Relaxed structures from a DFT study of the aqueous oxidation of the Si-Si bond of SiH(SiH3)2-SiH3 (a cluster model of silicon) by H2SO5; 3 further explicit waters, its parts already together, one-step oxidation

They can include metastable forms and fragments. Learned potentials proposed many of the starting structures.

The reactants' complex (18 H, 8 O, 1 S and 4 Si atoms, singlet), relaxed in B3LYP-D4 in a continuum of water:
31
pbc="F F F"
Si 2.869 0.353 1.793
Si 2.367 1.477 -0.211
Si 0.961 3.328 0.166
Si 1.455 0.059 -1.849
O -0.772 0.631 1.488
O -0.124 -0.523 0.928
S -0.579 -1.91 1.723
O -0.064 -1.824 3.067
O -2.043 -1.929 1.663
O 0.067 -2.874 0.85
O -2.457 1.012 -0.64
O -1.222 -2.991 -1.757
O -3.03 -1.517 -0.737
H 4.204 0.804 2.276
H 1.882 0.655 2.856
H 2.937 -1.117 1.591
H 3.656 1.996 -0.755
H 0.756 3.567 1.619
H -0.365 3.134 -0.472
H 1.568 4.557 -0.416
H -0.016 0.218 -1.963
H 1.76 -1.367 -1.568
H 2.045 0.396 -3.175
H -1.437 0.835 0.778
H -1.93 1.395 -1.362
H -0.624 -3.041 -0.982
H -2.338 -2.055 -1.287
H -0.685 -2.625 -2.478
H -3.222 1.601 -0.532
H -2.785 -1.721 0.219
H -2.834 -0.524 -0.835

The products' complex (18 H, 8 O, 1 S and 4 Si atoms, singlet), relaxed in B3LYP-D4 in a continuum of water:
31
pbc="F F F"
Si 1.212 1.642 -1.066
Si 0.718 2.009 1.21
Si 2.357 1.167 2.669
Si -2.364 1.728 1.304
O -0.774 1.329 1.607
O -0.382 -1.158 2.516
S -0.322 -1.952 1.127
O 0.04 -3.297 1.52
O -1.661 -1.841 0.54
O 0.688 -1.264 0.318
O -0.462 -1.677 -3.484
O -2.19 -0.819 -1.904
O 1.549 -2.186 -2.079
H 0.02 1.106 -1.769
H 2.348 0.701 -1.23
H 1.591 2.932 -1.705
H 0.583 3.474 1.451
H 1.853 1.161 4.068
H 3.535 2.073 2.588
H 2.787 -0.203 2.301
H -2.63 3.087 1.831
H -3.198 0.723 1.993
H -2.608 1.704 -0.157
H -0.593 -0.205 2.323
H -1.204 -1.313 -2.817
H 0.403 -1.902 -2.921
H -0.789 -2.503 -3.882
H -2.125 0.148 -1.845
H -1.983 -1.154 -0.994
H 1.295 -1.87 -1.175
H 2.308 -1.641 -2.341
